Relaxed structures: Sr0.5Pb0.5HfO3/BaZrO3 on BaZrO3(001)

Each layer is strained to the substrate's lattice, and an alloy is one ordered cell. In a superlattice, the layers' middles were held while the interfaces relaxed.

Bulk Sr0.5Pb0.5HfO3, strained in its (001) plane, started from a⁻a⁻c⁻ tilts (Sr0.5Pb0.5HfO3), relaxed in r2SCAN:
{"group": "Pmma", "cell": {"a": 8.057, "b": 5.947, "c": 5.947}, "sites": [["Hf", "2a", 0, 0, 0], ["Hf", "2d", 0, 0.5, 0.5], ["O", "2e", 0.25, 0, 0.9234], ["O", "2f", 0.25, 0.5, 0.5677], ["O", "8l", 0.041, 0.2467, 0.2534], ["Pb", "2f", 0.25, 0.5, 0.0296], ["Sr", "2e", 0.25, 0, 0.4963]]}

A superlattice of the two layers (11 Ba, 13 Hf, 72 O, 6 Pb, 7 Sr and 11 Zr atoms), relaxed in r2SCAN:
120
Lattice="5.947 0 0 0 5.947 0 0 0 49.3151" pbc="T T T"
Zr 5.936 0.06 0.039
Hf 3.017 2.977 0.02
O 4.469 1.48 0.235
O 4.431 4.472 0.209
Ba 2.98 0.008 2.129
Ba 0.004 3.008 2.123
O 2.799 2.996 2.11
O 0.176 5.896 2.112
O 4.462 1.486 4.122
Zr 0.013 0.004 4.217
Zr 2.964 2.978 4.205
O 4.467 4.458 4.152
O 1.486 1.489 4.282
O 1.49 4.464 4.307
Ba 2.979 0.002 6.315
O 5.892 0.008 6.311
O 3.029 2.964 6.309
Ba 5.943 2.975 6.313
Zr 0 0 8.411
O 1.487 1.487 8.405
O 4.46 1.487 8.416
Zr 2.974 2.974 8.411
O 1.487 4.46 8.405
O 4.46 4.46 8.416
O 0.007 0 10.513
Ba 2.973 0 10.513
Ba 0 2.973 10.513
O 2.966 2.973 10.513
Zr 0 0 12.616
O 1.487 1.487 12.621
O 4.46 1.487 12.611
Zr 2.974 2.974 12.616
O 1.487 4.46 12.621
O 4.46 4.46 12.611
Ba 2.974 0 14.718
O 5.94 0 14.718
Ba 0 2.974 14.718
O 2.981 2.974 14.718
O 1.502 1.471 16.768
Zr 2.962 2.974 16.82
O 1.471 4.444 16.761
Zr 0.012 5.946 16.819
O 4.477 1.502 16.874
O 4.448 4.473 16.868
Ba 2.978 0.002 18.92
O 2.832 2.983 18.919
Ba 5.944 2.971 18.9
O 0.139 5.94 18.921
O 4.437 1.453 20.865
O 4.518 4.416 20.875
Zr 5.942 0.013 21.018
Zr 2.992 2.989 21.02
O 1.481 1.503 21.169
O 1.56 4.528 21.195
Sr 2.98 0.087 23.068
O 3.235 2.901 23.083
Ba 0.012 3.026 23.071
O 5.618 5.93 23.092
O 1.611 4.554 24.839
O 1.48 1.491 24.906
Hf 0.024 0.048 25.118
Hf 2.959 2.971 25.132
O 4.368 1.362 25.336
O 4.559 4.364 25.365
O 2.616 3.068 27.147
Sr 2.981 5.895 27.102
Pb 5.871 3.277 27.162
O 0.398 5.731 27.158
O 4.486 4.406 28.845
O 4.339 1.353 28.902
Hf 5.926 0.076 29.176
Hf 2.983 2.958 29.168
O 1.48 1.459 29.424
O 1.511 4.469 29.506
Sr 2.944 0.062 31.163
O 3.357 2.956 31.182
Pb 0.153 3.203 31.174
O 5.503 5.792 31.18
O 1.475 1.499 32.872
O 1.539 4.512 32.872
Hf 0 0 33.201
Hf 2.974 2.974 33.201
O 4.408 1.435 33.529
O 4.472 4.448 33.529
O 0.454 0.005 35.215
O 2.572 3.005 35.215
Pb 5.774 2.96 35.215
Sr 2.994 5.906 35.215
O 4.408 1.435 36.901
O 4.472 4.448 36.9
Hf 0 0 37.229
Hf 2.974 2.974 37.229
O 1.475 1.499 37.558
O 1.539 4.512 37.558
Sr 2.953 0.041 39.244
O 3.375 2.942 39.244
Pb 0.173 2.987 39.244
O 5.493 5.942 39.244
O 1.512 4.475 40.909
O 1.458 1.481 40.965
Hf 5.926 0.038 41.234
Hf 2.992 2.957 41.261
O 4.338 1.356 41.549
O 4.482 4.415 41.564
O 2.583 3.081 43.273
Pb 5.899 3.274 43.277
O 0.421 5.718 43.269
Sr 2.993 5.883 43.295
O 4.381 1.363 45.031
O 4.503 4.397 45.001
Hf 0.014 0.09 45.277
Hf 2.99 2.947 45.288
O 1.546 1.407 45.493
O 1.526 4.457 45.633
Sr 2.984 0.069 47.331
O 3.274 2.901 47.312
Pb 0.123 3.336 47.308
O 5.577 5.762 47.291
O 1.468 4.406 49.103
O 1.577 1.395 49.214
